Relaxed structures from a DFT study of interstitial S at the 1/2⟨110⟩ edge dislocation in Ir (Fm-3m)

They can include metastable forms and reference structures, such as a clean host or a free molecule. Learned potentials proposed many of the starting structures, and made any amorphous part.

The defect in the dipole's cell (Ir744S), relaxed in PBEsol with the first 510 atoms held:
745
Lattice="42.242 0 0 0.0701 26.5451 2.3458 0 0 9.383" pbc="T T T"
Ir 19.674 1.133 0.743
Ir 2.668 1.22 0.73
Ir 16.853 1.278 0.72
Ir 5.489 1.352 0.706
Ir 8.315 1.439 0.677
Ir 11.181 1.449 0.669
Ir 14.026 1.4 0.69
Ir 28.224 7.383 0.734
Ir 30.926 7.353 0.733
Ir 33.63 7.372 0.733
Ir 36.332 7.435 0.734
Ir 25.526 7.457 0.736
Ir 39.026 7.532 0.736
Ir 22.84 7.565 0.741
Ir 41.702 7.654 0.747
Ir 22.484 0.992 0.763
Ir 39.303 0.955 0.769
Ir 42.103 1.085 0.75
Ir 20.177 7.7 0.76
Ir 2.107 7.796 0.775
Ir 17.555 7.863 0.803
Ir 4.707 7.96 0.83
Ir 7.276 8.044 0.896
Ir 9.841 8.022 0.949
Ir 12.414 8.031 0.931
Ir 14.977 8.009 0.867
Ir 6.8 3.602 1.431
Ir 9.733 3.622 1.377
Ir 12.665 3.618 1.392
Ir 23.969 3.109 1.533
Ir 37.836 3.08 1.538
Ir 21.181 3.238 1.515
Ir 40.616 3.198 1.523
Ir 1.162 3.329 1.503
Ir 18.383 3.382 1.49
Ir 3.962 3.468 1.474
Ir 15.565 3.534 1.456
Ir 26.924 9.634 1.507
Ir 29.598 9.582 1.502
Ir 32.273 9.576 1.502
Ir 34.949 9.616 1.505
Ir 24.257 9.728 1.515
Ir 37.622 9.698 1.511
Ir 40.283 9.813 1.522
Ir 0.686 9.95 1.541
Ir 21.604 9.854 1.529
Ir 18.97 10.005 1.554
Ir 3.313 10.1 1.57
Ir 5.931 10.223 1.606
Ir 13.737 10.248 1.623
Ir 16.351 10.158 1.589
Ir 8.541 10.271 1.633
Ir 11.137 10.272 1.638
Ir 0.492 16.664 1.564
Ir 19.172 16.71 1.567
Ir 3.149 16.787 1.577
Ir 16.514 16.827 1.579
Ir 5.818 16.881 1.584
Ir 8.494 16.936 1.588
Ir 11.169 16.945 1.59
Ir 13.844 16.908 1.586
Ir 8.284 5.759 2.011
Ir 11.192 5.761 1.983
Ir 14.15 5.728 2.069
Ir 17.116 5.632 2.23
Ir 5.264 5.703 2.182
Ir 30.916 5.138 2.314
Ir 25.435 5.249 2.306
Ir 28.178 5.171 2.312
Ir 33.652 5.159 2.313
Ir 36.393 5.227 2.308
Ir 39.138 5.327 2.3
Ir 22.684 5.359 2.296
Ir 41.892 5.447 2.288
Ir 19.923 5.49 2.277
Ir 2.424 5.579 2.26
Ir 22.99 12.017 2.301
Ir 38.904 11.98 2.296
Ir 41.544 12.115 2.315
Ir 20.355 12.164 2.323
Ir 1.937 12.261 2.339
Ir 21.048 25.434 2.341
Ir 40.864 25.39 2.347
Ir 1.424 25.523 2.329
Ir 4.221 25.648 2.309
Ir 18.241 25.573 2.321
Ir 7.017 25.749 2.291
Ir 15.44 25.696 2.301
Ir 9.823 25.798 2.282
Ir 12.638 25.779 2.285
Ir 17.726 12.317 2.352
Ir 4.569 12.395 2.368
Ir 15.094 12.433 2.383
Ir 7.204 12.476 2.398
Ir 9.835 12.503 2.415
Ir 12.462 12.49 2.409
Ir 1.739 18.95 2.353
Ir 17.926 18.993 2.353
Ir 4.428 19.056 2.357
Ir 7.128 19.131 2.358
Ir 15.235 19.091 2.356
Ir 9.832 19.166 2.358
Ir 12.534 19.152 2.358
Ir 6.901 1.404 3.036
Ir 12.611 1.437 3.022
Ir 9.741 1.451 3.015
Ir 40.702 1.019 3.105
Ir 21.08 1.062 3.099
Ir 1.263 1.153 3.086
Ir 18.266 1.205 3.077
Ir 4.078 1.289 3.065
Ir 15.44 1.345 3.052
Ir 26.874 7.415 3.08
Ir 29.575 7.362 3.079
Ir 32.278 7.357 3.079
Ir 34.981 7.399 3.079
Ir 24.181 7.507 3.083
Ir 37.68 7.48 3.08
Ir 21.505 7.63 3.094
Ir 40.367 7.59 3.086
Ir 0.788 7.722 3.104
Ir 18.86 7.777 3.123
Ir 3.413 7.877 3.145
Ir 21.742 14.33 3.109
Ir 40.161 14.284 3.102
Ir 0.554 14.429 3.126
Ir 19.109 14.479 3.132
Ir 3.196 14.561 3.144
Ir 16.465 14.604 3.149
Ir 0.226 21.094 3.146
Ir 19.435 21.139 3.143
Ir 2.979 21.211 3.135
Ir 5.723 21.307 3.128
Ir 13.938 21.339 3.125
Ir 16.682 21.254 3.132
Ir 8.463 21.368 3.123
Ir 11.2 21.38 3.123
Ir 16.264 7.949 3.179
Ir 5.994 8.019 3.209
Ir 13.695 8.034 3.247
Ir 5.849 14.661 3.157
Ir 8.505 14.715 3.168
Ir 11.159 14.723 3.171
Ir 13.813 14.687 3.163
Ir 8.557 8.041 3.273
Ir 11.129 8.018 3.297
Ir 8.262 3.624 3.741
Ir 11.193 3.619 3.722
Ir 19.783 3.308 3.849
Ir 2.56 3.398 3.836
Ir 5.374 3.54 3.803
Ir 16.979 3.456 3.82
Ir 14.134 3.597 3.773
Ir 28.261 9.602 3.85
Ir 30.936 9.573 3.847
Ir 33.611 9.59 3.849
Ir 39.225 3.137 3.877
Ir 22.576 3.172 3.871
Ir 42.009 3.262 3.859
Ir 25.59 9.676 3.856
Ir 36.286 9.652 3.853
Ir 22.928 9.787 3.867
Ir 38.954 9.752 3.861
Ir 20.285 9.927 3.886
Ir 41.608 9.879 3.876
Ir 2.001 10.024 3.9
Ir 17.659 10.085 3.916
Ir 4.623 10.17 3.934
Ir 20.495 16.641 3.904
Ir 41.413 16.594 3.9
Ir 1.818 16.728 3.917
Ir 4.482 16.838 3.927
Ir 17.845 16.773 3.92
Ir 7.156 16.914 3.933
Ir 9.832 16.946 3.935
Ir 12.507 16.933 3.934
Ir 15.18 16.873 3.929
Ir 1.507 23.342 3.911
Ir 18.154 23.39 3.906
Ir 4.286 23.459 3.897
Ir 7.058 23.548 3.886
Ir 15.374 23.501 3.892
Ir 9.83 23.593 3.882
Ir 12.601 23.575 3.884
Ir 15.043 10.213 3.953
Ir 7.238 10.257 3.968
Ir 9.84 10.274 3.984
Ir 12.435 10.265 3.979
Ir 9.744 5.763 4.33
Ir 6.777 5.737 4.43
Ir 12.648 5.752 4.35
Ir 15.676 5.691 4.517
Ir 24.061 5.301 4.647
Ir 37.765 5.274 4.65
Ir 21.305 5.423 4.634
Ir 40.514 5.385 4.641
Ir 1.031 5.513 4.623
Ir 3.833 5.646 4.58
Ir 18.526 5.561 4.604
Ir 37.58 11.921 4.634
Ir 24.311 11.953 4.638
Ir 5.619 25.703 4.646
Ir 14.04 25.745 4.637
Ir 8.418 25.781 4.63
Ir 11.232 25.798 4.628
Ir 29.547 5.148 4.66
Ir 32.284 5.142 4.66
Ir 26.807 5.205 4.655
Ir 35.022 5.188 4.657
Ir 40.225 12.045 4.651
Ir 21.671 12.089 4.657
Ir 0.62 12.187 4.672
Ir 19.04 12.241 4.683
Ir 3.253 12.332 4.699
Ir 5.886 12.443 4.729
Ir 16.41 12.382 4.713
Ir 13.778 12.468 4.744
Ir 0.401 18.888 4.692
Ir 19.265 18.933 4.693
Ir 3.081 19.006 4.701
Ir 16.582 19.046 4.701
Ir 5.777 19.098 4.703
Ir 13.885 19.127 4.703
Ir 8.48 19.154 4.704
Ir 11.183 19.165 4.704
Ir 19.644 25.504 4.677
Ir 42.266 25.457 4.684
Ir 2.823 25.587 4.665
Ir 16.84 25.638 4.656
Ir 8.52 12.495 4.755
Ir 11.148 12.501 4.761
Ir 19.675 1.132 5.434
Ir 42.103 1.085 5.442
Ir 2.668 1.22 5.422
Ir 16.853 1.279 5.411
Ir 5.489 1.353 5.398
Ir 8.315 1.439 5.369
Ir 11.181 1.449 5.36
Ir 14.027 1.4 5.381
Ir 28.224 7.383 5.425
Ir 30.926 7.353 5.424
Ir 33.63 7.372 5.425
Ir 36.332 7.435 5.425
Ir 25.526 7.457 5.427
Ir 39.026 7.532 5.428
Ir 22.84 7.565 5.433
Ir 41.702 7.653 5.439
Ir 22.484 0.992 5.455
Ir 39.303 0.955 5.46
Ir 20.177 7.7 5.451
Ir 2.107 7.796 5.467
Ir 17.555 7.863 5.494
Ir 4.706 7.96 5.521
Ir 20.427 14.406 5.467
Ir 41.478 14.357 5.46
Ir 1.874 14.498 5.481
Ir 17.789 14.546 5.487
Ir 4.521 14.617 5.497
Ir 7.177 14.694 5.509
Ir 9.832 14.725 5.517
Ir 12.485 14.711 5.514
Ir 15.139 14.652 5.502
Ir 1.604 21.155 5.486
Ir 18.057 21.2 5.483
Ir 4.352 21.263 5.477
Ir 7.094 21.343 5.471
Ir 15.309 21.3 5.474
Ir 9.832 21.38 5.468
Ir 12.568 21.366 5.469
Ir 7.276 8.044 5.588
Ir 9.841 8.022 5.641
Ir 12.414 8.031 5.622
Ir 14.977 8.009 5.559
Ir 15.564 3.534 6.148
Ir 6.8 3.602 6.122
Ir 9.733 3.622 6.068
Ir 12.665 3.618 6.084
Ir 23.969 3.109 6.225
Ir 37.836 3.08 6.229
Ir 21.181 3.238 6.207
Ir 40.616 3.198 6.214
Ir 1.162 3.329 6.194
Ir 18.384 3.381 6.181
Ir 3.962 3.468 6.166
Ir 26.924 9.634 6.198
Ir 29.598 9.582 6.194
Ir 32.273 9.576 6.193
Ir 34.949 9.616 6.197
Ir 24.257 9.728 6.206
Ir 37.622 9.698 6.203
Ir 40.283 9.813 6.213
Ir 0.686 9.95 6.232
Ir 21.604 9.854 6.221
Ir 18.97 10.005 6.245
Ir 2.897 23.403 6.249
Ir 16.763 23.449 6.244
Ir 5.673 23.508 6.236
Ir 13.988 23.544 6.232
Ir 8.444 23.577 6.229
Ir 11.215 23.592 6.228
Ir 3.313 10.1 6.262
Ir 5.931 10.223 6.298
Ir 13.737 10.248 6.314
Ir 16.351 10.158 6.28
Ir 8.541 10.271 6.324
Ir 11.137 10.272 6.33
Ir 0.492 16.664 6.256
Ir 19.172 16.71 6.259
Ir 3.149 16.787 6.269
Ir 16.514 16.827 6.271
Ir 5.818 16.881 6.276
Ir 8.494 16.936 6.28
Ir 11.169 16.945 6.281
Ir 13.844 16.908 6.277
Ir 0.115 23.28 6.266
Ir 19.548 23.326 6.261
Ir 8.284 5.759 6.702
Ir 11.192 5.761 6.675
Ir 14.15 5.728 6.76
Ir 17.116 5.632 6.922
Ir 5.264 5.703 6.873
Ir 30.916 5.138 7.006
Ir 25.435 5.249 6.998
Ir 28.178 5.17 7.004
Ir 33.652 5.159 7.005
Ir 36.393 5.227 7
Ir 39.138 5.327 6.992
Ir 22.684 5.359 6.987
Ir 41.892 5.447 6.98
Ir 19.923 5.49 6.968
Ir 2.424 5.579 6.952
Ir 22.99 12.017 6.993
Ir 38.904 11.98 6.988
Ir 41.544 12.115 7.006
Ir 20.355 12.164 7.015
Ir 1.936 12.261 7.031
Ir 17.726 12.317 7.043
Ir 1.739 18.95 7.044
Ir 17.926 18.993 7.044
Ir 4.428 19.056 7.048
Ir 7.128 19.131 7.049
Ir 15.235 19.091 7.048
Ir 9.832 19.166 7.05
Ir 12.534 19.152 7.049
Ir 21.048 25.434 7.033
Ir 40.864 25.39 7.039
Ir 1.424 25.523 7.02
Ir 4.221 25.648 7.001
Ir 18.241 25.573 7.013
Ir 7.017 25.749 6.983
Ir 15.441 25.696 6.992
Ir 9.823 25.798 6.973
Ir 12.638 25.779 6.977
Ir 4.569 12.395 7.059
Ir 15.094 12.433 7.075
Ir 7.204 12.476 7.089
Ir 9.835 12.503 7.106
Ir 12.462 12.49 7.101
Ir 15.44 1.345 7.743
Ir 6.901 1.405 7.728
Ir 12.611 1.437 7.714
Ir 9.741 1.451 7.706
Ir 40.702 1.019 7.797
Ir 21.08 1.062 7.791
Ir 1.264 1.153 7.778
Ir 18.266 1.205 7.769
Ir 4.078 1.289 7.756
Ir 26.874 7.415 7.772
Ir 29.575 7.362 7.77
Ir 32.278 7.357 7.77
Ir 34.981 7.399 7.771
Ir 24.181 7.507 7.775
Ir 37.68 7.48 7.772
Ir 21.505 7.63 7.786
Ir 40.367 7.59 7.777
Ir 0.788 7.722 7.796
Ir 18.86 7.777 7.815
Ir 3.413 7.877 7.837
Ir 21.742 14.33 7.801
Ir 40.161 14.284 7.794
Ir 0.554 14.429 7.817
Ir 19.109 14.479 7.824
Ir 3.196 14.561 7.835
Ir 16.465 14.604 7.841
Ir 5.849 14.661 7.849
Ir 0.226 21.094 7.838
Ir 19.435 21.139 7.835
Ir 2.979 21.211 7.827
Ir 5.723 21.307 7.819
Ir 13.938 21.339 7.817
Ir 16.682 21.254 7.824
Ir 8.463 21.368 7.815
Ir 11.2 21.38 7.814
Ir 16.264 7.949 7.87
Ir 5.994 8.019 7.9
Ir 13.695 8.034 7.938
Ir 8.505 14.715 7.86
Ir 11.159 14.723 7.863
Ir 13.813 14.687 7.855
Ir 8.558 8.041 7.964
Ir 11.129 8.018 7.988
Ir 8.262 3.625 8.433
Ir 11.194 3.619 8.413
Ir 19.783 3.308 8.541
Ir 2.56 3.398 8.527
Ir 5.374 3.54 8.494
Ir 16.979 3.456 8.511
Ir 14.134 3.597 8.465
Ir 28.261 9.602 8.542
Ir 30.935 9.573 8.539
Ir 33.611 9.59 8.54
Ir 25.59 9.676 8.547
Ir 36.286 9.652 8.545
Ir 39.225 3.137 8.568
Ir 22.576 3.172 8.562
Ir 42.009 3.262 8.551
Ir 22.928 9.787 8.558
Ir 38.954 9.752 8.553
Ir 20.285 9.927 8.577
Ir 41.608 9.879 8.567
Ir 2.001 10.024 8.591
Ir 17.659 10.085 8.608
Ir 4.623 10.17 8.625
Ir 15.043 10.213 8.644
Ir 20.495 16.641 8.596
Ir 41.413 16.594 8.592
Ir 1.818 16.728 8.609
Ir 4.482 16.838 8.619
Ir 17.845 16.773 8.612
Ir 7.156 16.914 8.624
Ir 9.832 16.946 8.627
Ir 12.507 16.933 8.625
Ir 15.18 16.873 8.62
Ir 1.507 23.342 8.603
Ir 18.154 23.39 8.598
Ir 4.286 23.459 8.588
Ir 7.058 23.548 8.577
Ir 15.374 23.501 8.583
Ir 9.83 23.593 8.574
Ir 12.601 23.575 8.575
Ir 7.238 10.257 8.659
Ir 9.84 10.274 8.675
Ir 12.435 10.265 8.671
Ir 9.744 5.764 9.022
Ir 12.648 5.752 9.041
Ir 6.776 5.737 9.122
Ir 15.676 5.691 9.209
Ir 26.807 5.205 9.347
Ir 35.022 5.188 9.348
Ir 24.061 5.301 9.339
Ir 37.765 5.274 9.342
Ir 21.305 5.423 9.326
Ir 40.515 5.385 9.332
Ir 1.031 5.513 9.315
Ir 3.833 5.646 9.271
Ir 18.526 5.561 9.295
Ir 37.58 11.921 9.326
Ir 24.311 11.953 9.33
Ir 40.225 12.045 9.342
Ir 21.671 12.089 9.349
Ir 16.84 25.638 9.348
Ir 5.619 25.703 9.337
Ir 14.04 25.745 9.329
Ir 8.418 25.781 9.322
Ir 11.232 25.798 9.319
Ir 29.547 5.148 9.351
Ir 32.284 5.142 9.352
Ir 0.62 12.187 9.363
Ir 19.04 12.241 9.374
Ir 3.253 12.332 9.39
Ir 5.886 12.443 9.421
Ir 16.41 12.382 9.404
Ir 8.52 12.495 9.446
Ir 13.777 12.468 9.436
Ir 0.401 18.888 9.384
Ir 19.265 18.933 9.385
Ir 3.081 19.006 9.393
Ir 16.582 19.046 9.392
Ir 5.777 19.098 9.395
Ir 13.885 19.127 9.395
Ir 8.48 19.154 9.395
Ir 11.183 19.165 9.395
Ir 19.644 25.504 9.369
Ir 42.266 25.457 9.375
Ir 2.823 25.587 9.356
Ir 11.148 12.501 9.452
Ir 20.427 14.406 10.159
Ir 41.478 14.357 10.152
Ir 1.874 14.498 10.172
Ir 17.789 14.546 10.179
Ir 4.521 14.617 10.188
Ir 7.177 14.694 10.201
Ir 9.832 14.725 10.209
Ir 12.485 14.711 10.206
Ir 15.139 14.652 10.194
Ir 1.604 21.155 10.178
Ir 18.057 21.2 10.175
Ir 4.352 21.263 10.168
Ir 7.094 21.343 10.162
Ir 15.309 21.3 10.166
Ir 9.832 21.38 10.16
Ir 12.568 21.366 10.161
Ir 2.897 23.403 10.941
Ir 16.763 23.449 10.936
Ir 5.673 23.508 10.928
Ir 13.988 23.544 10.924
Ir 8.444 23.577 10.92
Ir 11.215 23.592 10.92
Ir 0.115 23.28 10.957
Ir 19.548 23.326 10.952
Ir 30.898 0.637 0.746
Ir 28.097 0.74 0.757
Ir 33.7 0.726 0.759
Ir 25.279 0.878 0.757
Ir 36.515 0.852 0.761
Ir 29.527 2.913 1.527
Ir 32.285 2.906 1.528
Ir 26.755 3.003 1.53
Ir 35.056 2.985 1.532
Ir 29.656 16.181 1.519
Ir 32.249 16.173 1.519
Ir 27.049 16.284 1.528
Ir 34.856 16.262 1.526
Ir 24.441 16.429 1.544
Ir 37.465 16.394 1.541
Ir 40.091 16.527 1.552
Ir 21.817 16.571 1.556
Ir 28.281 11.807 2.29
Ir 30.942 11.773 2.289
Ir 33.604 11.794 2.288
Ir 25.63 11.897 2.293
Ir 36.258 11.872 2.29
Ir 28.429 18.424 2.294
Ir 30.956 18.398 2.35
Ir 33.484 18.41 2.293
Ir 25.863 18.592 2.311
Ir 36.049 18.562 2.309
Ir 23.247 18.727 2.334
Ir 38.663 18.688 2.332
Ir 41.307 18.819 2.345
Ir 20.601 18.864 2.346
Ir 29.449 25.009 2.336
Ir 32.475 25 2.339
Ir 26.641 25.185 2.342
Ir 35.283 25.164 2.346
Ir 23.829 25.316 2.345
Ir 38.09 25.283 2.349
Ir 29.508 0.671 3.091
Ir 32.288 0.664 3.092
Ir 26.684 0.808 3.105
Ir 35.111 0.789 3.108
Ir 23.876 0.941 3.107
Ir 37.914 0.91 3.111
Ir 29.627 13.98 3.067
Ir 32.269 13.972 3.065
Ir 34.901 14.042 3.079
Ir 26.996 14.064 3.082
Ir 24.37 14.192 3.098
Ir 37.529 14.159 3.094
Ir 27.579 20.737 3.131
Ir 34.322 20.719 3.142
Ir 24.836 20.885 3.144
Ir 37.069 20.853 3.15
Ir 22.139 21.012 3.141
Ir 39.766 20.97 3.143
Ir 28.15 2.944 3.872
Ir 30.906 2.899 3.872
Ir 33.662 2.932 3.874
Ir 36.445 3.034 3.879
Ir 25.363 3.057 3.875
Ir 30.952 16.141 3.874
Ir 28.353 16.225 3.866
Ir 33.552 16.21 3.865
Ir 36.155 16.334 3.88
Ir 25.75 16.363 3.883
Ir 23.132 16.499 3.896
Ir 38.776 16.459 3.892
Ir 29.214 22.805 3.932
Ir 32.699 22.794 3.938
Ir 26.464 23.006 3.925
Ir 35.45 22.982 3.929
Ir 23.678 23.143 3.924
Ir 38.233 23.107 3.928
Ir 40.995 23.222 3.922
Ir 20.913 23.265 3.917
Ir 30.952 20.737 4.063
Ir 26.955 11.848 4.637
Ir 29.61 11.779 4.634
Ir 32.274 11.773 4.633
Ir 34.932 11.828 4.635
Ir 27.162 18.529 4.647
Ir 34.754 18.5 4.644
Ir 29.699 18.362 4.656
Ir 32.216 18.359 4.654
Ir 37.351 18.623 4.669
Ir 24.561 18.658 4.671
Ir 21.928 18.797 4.687
Ir 39.981 18.754 4.686
Ir 30.962 24.9 4.651
Ir 28.06 25.099 4.699
Ir 33.865 25.084 4.702
Ir 36.695 25.225 4.692
Ir 25.226 25.252 4.687
Ir 39.488 25.34 4.694
Ir 22.427 25.379 4.689
Ir 30.899 0.643 5.44
Ir 28.106 0.722 5.439
Ir 33.69 0.709 5.442
Ir 28.312 14.011 5.42
Ir 30.948 13.953 5.414
Ir 33.584 13.997 5.418
Ir 25.684 14.128 5.436
Ir 36.214 14.099 5.432
Ir 38.844 14.221 5.445
Ir 25.274 0.88 5.453
Ir 36.52 0.854 5.457
Ir 23.057 14.26 5.45
Ir 26.193 20.819 5.484
Ir 35.705 20.794 5.491
Ir 23.482 20.944 5.485
Ir 38.422 20.908 5.489
Ir 41.135 21.029 5.488
Ir 20.768 21.074 5.485
Ir 28.896 20.653 5.589
Ir 32.981 20.652 5.624
Ir 29.531 2.909 6.218
Ir 32.281 2.903 6.219
Ir 26.764 2.992 6.216
Ir 35.047 2.974 6.219
Ir 29.655 16.179 6.211
Ir 32.25 16.172 6.209
Ir 27.052 16.287 6.219
Ir 34.853 16.264 6.217
Ir 24.441 16.427 6.235
Ir 37.465 16.392 6.231
Ir 40.09 16.527 6.245
Ir 21.817 16.571 6.248
Ir 30.941 22.521 6.166
Ir 27.81 22.928 6.286
Ir 34.111 22.91 6.289
Ir 36.857 23.046 6.27
Ir 25.056 23.076 6.266
Ir 22.3 23.201 6.265
Ir 39.61 23.161 6.269
Ir 28.28 11.805 6.981
Ir 30.942 11.77 6.978
Ir 33.605 11.792 6.98
Ir 25.63 11.898 6.984
Ir 36.259 11.872 6.982
Ir 28.429 18.425 6.996
Ir 30.958 18.409 6.996
Ir 33.487 18.408 6.994
Ir 25.861 18.592 7.005
Ir 36.051 18.562 7.002
Ir 23.248 18.726 7.026
Ir 38.662 18.687 7.024
Ir 41.307 18.82 7.037
Ir 20.602 18.864 7.038
Ir 29.554 24.961 7
Ir 32.371 24.953 7.001
Ir 26.622 25.187 7.04
Ir 35.3 25.165 7.044
Ir 23.828 25.315 7.034
Ir 38.091 25.282 7.039
Ir 29.498 0.676 7.785
Ir 32.3 0.669 7.786
Ir 26.689 0.803 7.79
Ir 35.107 0.784 7.793
Ir 23.876 0.942 7.799
Ir 37.914 0.911 7.803
Ir 29.624 13.973 7.756
Ir 32.271 13.966 7.755
Ir 34.901 14.042 7.771
Ir 26.996 14.063 7.774
Ir 24.37 14.193 7.79
Ir 37.529 14.159 7.785
Ir 27.544 20.741 7.829
Ir 34.362 20.723 7.839
Ir 24.84 20.884 7.838
Ir 37.065 20.853 7.844
Ir 22.139 21.01 7.831
Ir 39.767 20.968 7.834
Ir 30.955 20.712 8.21
Ir 30.952 16.142 8.543
Ir 28.147 2.946 8.565
Ir 30.906 2.893 8.567
Ir 33.664 2.934 8.567
Ir 36.444 3.033 8.569
Ir 25.364 3.056 8.565
Ir 28.35 16.215 8.56
Ir 33.554 16.2 8.557
Ir 36.155 16.337 8.571
Ir 25.75 16.366 8.574
Ir 23.131 16.499 8.588
Ir 38.776 16.459 8.584
Ir 29.272 22.786 8.555
Ir 32.647 22.778 8.558
Ir 26.456 23.011 8.626
Ir 35.459 22.988 8.631
Ir 23.678 23.14 8.614
Ir 38.234 23.105 8.618
Ir 40.993 23.221 8.613
Ir 20.915 23.265 8.608
Ir 26.955 11.849 9.328
Ir 29.61 11.779 9.327
Ir 32.274 11.773 9.326
Ir 34.932 11.829 9.327
Ir 29.713 18.341 9.318
Ir 32.2 18.335 9.318
Ir 27.164 18.524 9.343
Ir 34.75 18.5 9.341
Ir 30.964 24.914 9.337
Ir 37.351 18.624 9.361
Ir 24.56 18.659 9.363
Ir 21.929 18.798 9.379
Ir 39.981 18.754 9.377
Ir 28.088 25.076 9.355
Ir 33.837 25.062 9.358
Ir 36.7 25.225 9.389
Ir 25.221 25.253 9.384
Ir 39.487 25.34 9.386
Ir 22.429 25.379 9.381
Ir 28.314 14.014 10.115
Ir 30.947 13.965 10.096
Ir 33.582 14 10.113
Ir 25.684 14.128 10.127
Ir 36.214 14.1 10.124
Ir 38.844 14.221 10.136
Ir 23.057 14.261 10.142
Ir 28.94 20.654 10.142
Ir 32.96 20.65 10.151
Ir 26.209 20.822 10.196
Ir 35.696 20.797 10.204
Ir 23.483 20.946 10.177
Ir 38.423 20.909 10.181
Ir 41.134 21.029 10.181
Ir 20.771 21.074 10.178
Ir 27.84 22.922 10.968
Ir 34.075 22.906 10.974
Ir 36.856 23.046 10.965
Ir 25.058 23.076 10.96
Ir 22.303 23.203 10.957
Ir 39.607 23.163 10.962
Ir 30.956 22.935 11.082
S 30.949 20.682 11.196
